Relaxed surfaces of GeSiO4 (C2221)

Miller indices refer to the conventional cell with roughly a = 7.0 Å, b = 7.0 Å, c = 6.9 Å. A slab's termination, or an adsorbate's site, needn't be the most stable one. Unless it was free, the lattice is the bulk crystal's, which may come from another functional.

A (101) slab (10 Ge, 40 O and 10 Si atoms), relaxed in PBEsol with the first 22 atoms held:
60
Lattice="7.0657 0 0 0 9.9544 0 0 0 26.3957" pbc="T T F"
Si 0 5.91 11.029
O 0.277 7.48 11.36
O 1.286 5.008 11.466
O 3.255 3.082 11.945
O 5.78 5.465 11.927
O 6.788 1.895 11.962
O 2.247 9.467 11.98
O 4.818 9.923 12.441
O 3.81 7.452 12.547
Si 3.533 9.021 12.878
Ge 5.749 1.233 13.198
Ge 4.849 6.21 13.198
Si 3.533 3.399 13.517
O 3.81 4.969 13.849
O 4.818 2.497 13.955
O 6.788 0.571 14.433
O 2.247 2.954 14.415
O 5.78 6.956 14.469
O 3.255 9.338 14.451
O 1.286 7.412 14.929
O 0.277 4.941 15.036
Si 0 6.51 15.367
O 6.27 0.056 6.844
O 4.351 7.058 7.648
O 3.94 1.84 7.709
Ge 5.002 0.404 7.803
O 5.228 4.261 7.857
Si 4.53 3.02 8.66
Ge 5.166 5.818 8.688
Si 3.705 7.829 8.999
O 4.279 9.359 9.063
O 2.108 8.017 9.315
O 6.78 5.715 9.427
O 5.629 2.105 9.54
O 3.418 3.91 9.475
O 1.155 2.548 9.913
O 4.277 6.658 10.027
O 0.205 0.055 10.073
Si 6.968 1.628 10.375
Ge 2.189 3.691 10.716
Ge 1.275 8.75 10.683
Ge 1.275 3.67 15.712
Ge 2.189 8.729 15.679
Si 6.968 0.838 16.021
O 0.205 2.411 16.322
O 4.277 5.762 16.368
O 1.155 9.873 16.483
O 5.629 0.361 16.856
O 3.418 8.511 16.921
O 6.78 6.706 16.969
O 2.108 4.403 17.081
O 4.279 3.062 17.333
Si 3.705 4.592 17.397
Ge 5.166 6.603 17.708
Si 4.53 9.4 17.736
O 5.228 8.16 18.538
Ge 5.002 2.062 18.593
O 3.94 0.626 18.686
O 4.351 5.363 18.748
O 6.27 2.411 19.552

A (101) slab (10 Ge, 40 O and 10 Si atoms), relaxed in PBEsol with the first 21 atoms held:
60
Lattice="7.0657 0 0 0 9.9544 0 0 0 25.8817" pbc="T T F"
Si 0 5.91 11.029
O 0.277 7.48 11.36
O 1.286 5.008 11.466
O 3.255 3.082 11.945
O 5.78 5.465 11.927
O 6.788 1.895 11.962
O 2.247 9.467 11.98
O 4.818 9.923 12.441
O 3.81 7.452 12.547
Si 3.533 9.021 12.878
Ge 5.749 1.233 13.198
Ge 4.849 6.21 13.198
Si 3.533 3.399 13.517
O 3.81 4.969 13.849
O 4.818 2.497 13.955
O 6.788 0.571 14.433
O 2.247 2.954 14.415
O 5.78 6.956 14.469
O 3.255 9.338 14.451
O 1.286 7.412 14.929
O 0.277 4.941 15.036
O 5.961 0.417 7.042
O 2.287 4.444 6.983
O 5.284 7.417 7.122
O 3.94 7.837 7.245
O 4.924 4.716 7.612
O 3.743 2.309 7.655
Si 3.501 3.904 7.883
Ge 4.948 1.149 8.213
Ge 5.43 6.122 8.493
Si 3.661 8.283 8.881
O 4.063 9.82 9.107
O 2.113 8.081 9.313
O 6.842 5.67 9.417
O 5.744 2.055 9.512
O 3.259 4.331 9.469
O 4.539 7.131 9.645
O 1.281 2.448 9.97
O 0.197 0.006 10.098
Si 7.027 1.591 10.377
Ge 2.204 3.724 10.7
Ge 1.276 8.749 10.704
Si 7.051 6.517 15.404
Ge 1.197 3.606 15.632
Ge 2.246 8.675 15.702
Si 6.952 0.752 16.033
O 0.201 2.354 16.376
O 1.24 9.898 16.49
O 5.651 0.173 16.81
O 2.208 4.337 16.903
O 3.484 8.337 16.895
O 6.781 6.765 16.957
Si 4.601 9.226 17.721
Si 3.425 4.32 17.922
O 4.392 5.528 17.978
O 3.81 0.404 18.604
Ge 6.03 6.519 18.619
O 5.343 8.216 18.728
O 3.494 3.043 18.848
Ge 2.461 1.448 18.974

A (111) slab (6 Ge, 24 O and 6 Si atoms), relaxed in PBEsol with the first 12 atoms held:
36
Lattice="4.9979 0 0 -0.0033 8.6068 0 0 0 25.555" pbc="T T F"
O 1.327 7.091 11.019
O 3.664 2.093 11.993
Ge 4.064 3.788 12.076
O 0.748 4 12.487
Ge 0.927 7.721 12.594
O 4.243 8.18 12.66
O 1.847 0.509 13.097
Si 3.426 0.912 13.091
O 3.148 4.717 13.231
Si 1.568 4.843 13.613
O 1.14 6.409 13.724
O 3.854 1.527 14.536
O 1.906 2.017 6.95
O 3.42 4.221 7.796
Si 2.931 2.696 8.08
O 4.198 1.701 8.239
Ge 0.884 1.41 8.297
O 0.96 8.322 8.629
O 0.664 5.718 8.841
O 3.061 6.783 9.038
Ge 3.986 5.308 9.054
O 1.887 2.439 9.367
Si 1.491 7.016 9.406
O 3.698 4.402 10.507
O 1.419 4.307 15.256
O 4.366 7.876 15.477
Ge 4.287 1.049 16.187
O 0.977 1.635 16.316
Si 1.882 2.918 16.566
O 3.427 2.599 16.738
Ge 1.072 5.452 16.789
O 2.107 6.817 16.771
Si 3.688 7.288 16.821
O 4.463 5.885 17.243
O 3.785 0.074 17.689
O 1.447 4.014 17.705

A (011) slab (10 Ge, 40 O and 10 Si atoms), relaxed in PBEsol with the first 22 atoms held:
60
Lattice="7.0704 0 0 0 9.951 0 0 0 26.1443" pbc="T T F"
Ge 0 4.635 10.901
O 1.34 3.608 11.341
O 0.365 6.301 11.259
O 3.17 1.783 11.72
O 2.195 8.189 11.731
O 6.705 0.643 11.937
O 5.731 4.187 11.925
O 4.875 8.769 12.316
O 3.9 6.075 12.397
Ge 3.535 7.741 12.755
Si 4.849 4.934 13.072
Si 5.757 9.909 13.072
Ge 3.535 2.127 13.389
O 3.9 3.793 13.747
O 4.875 1.099 13.828
O 5.731 5.681 14.219
O 6.705 9.225 14.208
O 2.195 1.679 14.413
O 3.17 8.085 14.424
O 1.34 6.26 14.804
O 0.365 3.567 14.885
Ge 0 5.233 15.243
O 6.687 5.814 6.997
O 5.105 3.623 7.375
O 4.395 8.343 7.457
O 3.677 0.924 7.767
Si 5.913 5.014 8.048
Ge 4.266 2.479 8.302
Si 4.523 9.639 8.479
Ge 3.844 7.264 8.827
O 5.766 0.701 9.039
O 4.727 5.796 8.976
O 6.697 4.175 9.278
O 2.217 6.817 9.35
O 3.217 3.135 9.503
O 1.31 1.34 9.83
O 4.081 8.787 9.812
O 0.317 8.582 9.929
Ge 7.05 0.298 10.253
Si 2.2 2.458 10.609
Si 1.319 7.449 10.565
Si 2.2 7.41 15.535
Si 1.319 2.419 15.579
Ge 7.05 9.57 15.892
O 0.317 1.286 16.215
O 4.081 1.081 16.332
O 1.31 8.528 16.314
O 3.217 6.733 16.642
O 2.217 3.051 16.794
O 6.697 5.693 16.867
O 5.766 9.167 17.105
O 4.727 4.072 17.169
Ge 3.844 2.604 17.317
Si 4.523 0.229 17.666
Ge 4.266 7.389 17.842
Si 5.913 4.854 18.097
O 3.677 8.944 18.377
O 4.395 1.525 18.687
O 5.105 6.245 18.769
O 6.687 4.054 19.147

A (112) slab (16 Ge, 64 O and 16 Si atoms), relaxed in PBEsol with the first 38 atoms held:
96
Lattice="9.9958 0 0 -0.0067 12.2071 0 0 0 25.3754" pbc="T T F"
O 3.148 0.805 10.759
O 8.146 0.805 10.759
O 3.847 9.569 10.926
O 8.845 9.569 10.926
Si 1.568 0.795 11.161
Si 6.566 0.795 11.161
Ge 0.927 3.849 11.16
Ge 5.925 3.849 11.16
O 4.243 4.259 11.375
O 9.241 4.259 11.375
O 3.661 6.858 11.586
O 8.659 6.858 11.586
O 1.14 2.236 11.788
O 6.138 2.236 11.788
O 1.843 4.997 12.099
O 6.841 4.997 12.099
Si 3.423 5.378 12.227
Si 8.421 5.378 12.227
Ge 4.061 8.428 12.229
Ge 9.059 8.428 12.229
O 1.324 11.895 12.334
O 6.322 11.895 12.334
O 0.745 8.491 12.688
O 5.743 8.491 12.688
O 3.144 8.92 13.628
O 8.142 8.92 13.628
O 3.851 5.477 13.795
O 8.849 5.477 13.795
Si 1.565 8.91 14.03
Si 6.563 8.91 14.03
Ge 0.924 11.964 14.029
Ge 5.922 11.964 14.029
O 4.246 0.167 14.244
O 9.244 0.167 14.244
O 3.664 2.766 14.455
O 8.662 2.766 14.455
O 1.137 10.35 14.657
O 6.135 10.35 14.657
O 1.507 6.33 7.629
O 5.905 6.303 7.623
O 8.751 1.501 8.043
O 3.855 1.74 8.106
O 4.382 8.59 8.409
O 9.436 8.227 8.616
O 3.683 5.185 8.733
Ge 1.096 7.708 8.725
Ge 5.891 7.77 8.681
O 8.804 10.91 8.711
O 3.675 11.099 8.732
Si 2.091 5.445 8.935
Si 5.284 5.421 8.907
O 7.032 9.03 8.951
O 1.933 9.22 8.962
Ge 9.054 0.35 9.292
Ge 4.067 0.5 9.281
Si 8.572 9.43 9.308
Si 3.485 9.608 9.305
O 6.066 4.062 9.408
O 1.407 4.039 9.463
O 0.732 0.379 9.845
O 5.738 0.386 9.842
O 1.591 6.609 10.036
O 5.662 6.618 10.024
O 1.852 0.877 15.015
O 6.824 0.853 15.06
Si 3.413 1.299 15.062
Si 8.439 1.297 15.144
Ge 4.091 4.345 15.088
Ge 9.185 4.33 15.053
O 1.368 7.779 15.19
O 6.362 7.789 15.223
O 5.801 4.351 15.458
O 0.864 4.513 15.488
O 8.246 4.877 16.422
O 3.23 4.781 16.531
O 3.94 1.272 16.648
O 8.741 1.386 16.727
Si 6.697 4.552 16.806
Ge 6.124 7.566 16.917
Ge 1.029 7.75 16.879
Si 1.627 4.691 16.955
O 9.357 8.228 17.137
O 4.437 8.115 17.211
Ge 5.114 0.163 17.266
O 6.186 5.959 17.548
Si 3.562 9.39 17.468
O 1.321 6.223 17.592
O 2.015 9.107 17.601
O 4.137 10.843 17.64
O 6.632 3.235 17.74
O 1.243 3.586 18.014
O 6.97 8.693 17.976
O 6.494 0.437 18.207
Ge 7.811 1.879 18.24
Si 8.533 8.93 18.339
O 9.069 9.682 19.544
